Relaxed surfaces of AsSbGa2 (I-42d)

Miller indices refer to the conventional cell with roughly a = 5.9 Å, c = 11.8 Å. A slab's termination, or an adsorbate's site, needn't be the most stable one. Unless it was free, the lattice is the bulk crystal's, which may come from another functional.

A (110) slab (4 As, 8 Ga and 4 Sb atoms), relaxed in r2SCAN+rVV10:
16
Lattice="7.1833 0 0 -2.3702 6.781 0 0 0 20.7234" pbc="T T F"
Sb -2.322 6.717 6.936
As 2.415 3.413 6.993
Ga 0.317 2.434 7.67
Ga 2.566 5.715 7.787
Ga 3.425 2.556 9.077
Ga -1.273 6.117 9.315
As 3.465 0.094 9.351
Sb 5.877 3.469 9.411
Sb 2.286 3.469 11.312
As 7.057 0.094 11.373
Ga 2.318 6.117 11.408
Ga -0.167 2.556 11.647
Ga -1.026 5.715 12.937
Ga 3.909 2.434 13.053
As -1.177 3.413 13.73
Sb 1.27 6.717 13.787

A (110) slab with O added as an adsorbate (4 As, 8 Ga, 1 O and 4 Sb atoms), relaxed in r2SCAN+rVV10 with the first 8 atoms held:
17
Lattice="7.1833 0 0 -2.3702 6.781 0 0 0 20.7234" pbc="T T F"
As 2.415 3.413 5.743
Sb -2.322 6.717 5.686
Ga 0.317 2.434 6.42
Ga 2.566 5.715 6.537
Ga 3.425 2.556 7.827
As 3.465 0.094 8.101
Ga -1.273 6.117 8.065
Sb 5.877 3.469 8.161
Ga 2.468 6.12 10.042
As -0.019 0.093 10.145
Sb 2.251 3.454 10.127
Ga -0.226 2.575 10.437
O 4.132 0.423 11.383
Ga 3.762 2.299 11.936
Ga -1.233 5.638 11.947
As 5.911 3.273 12.548
Sb 3.205 0.012 13.198

A (110) slab with S added as an adsorbate (4 As, 8 Ga, 1 S and 4 Sb atoms), relaxed in r2SCAN+rVV10 with the first 8 atoms held:
17
Lattice="7.1833 0 0 -2.3702 6.781 0 0 0 20.7234" pbc="T T F"
As 2.415 3.413 5.743
Sb -2.322 6.717 5.686
Ga 0.317 2.434 6.42
Ga 2.566 5.715 6.537
Ga 3.425 2.556 7.827
As 3.465 0.094 8.101
Ga -1.273 6.117 8.065
Sb 5.877 3.469 8.161
As 7.072 0.162 10.083
Sb 2.369 3.442 10.125
Ga 2.35 6.134 10.069
Ga -0.155 2.653 10.433
Ga 4.05 2.392 11.9
Ga 4.943 5.517 12.03
Sb 1.294 6.655 12.446
As -1.102 3.469 12.57
S 3.384 5.99 13.575

A (110) slab with S added as an adsorbate (4 As, 8 Ga, 1 S and 4 Sb atoms), relaxed in r2SCAN+rVV10 with the first 8 atoms held:
17
Lattice="7.1833 0 0 -2.3702 6.781 0 0 0 20.7234" pbc="T T F"
As 2.415 3.413 5.743
Sb -2.322 6.717 5.686
Ga 0.317 2.434 6.42
Ga 2.566 5.715 6.537
Ga 3.425 2.556 7.827
As 3.465 0.094 8.101
Ga -1.273 6.117 8.065
Sb 5.877 3.469 8.161
As 6.997 0.067 10.058
Sb 2.368 3.394 10.139
Ga 2.237 6.077 10.21
Ga -0.146 2.527 10.274
Ga 3.996 2.24 11.907
Ga 1.093 0.266 12.094
As -1.041 3.214 12.448
Sb 1.215 6.566 12.651
S -0.016 1.538 13.59
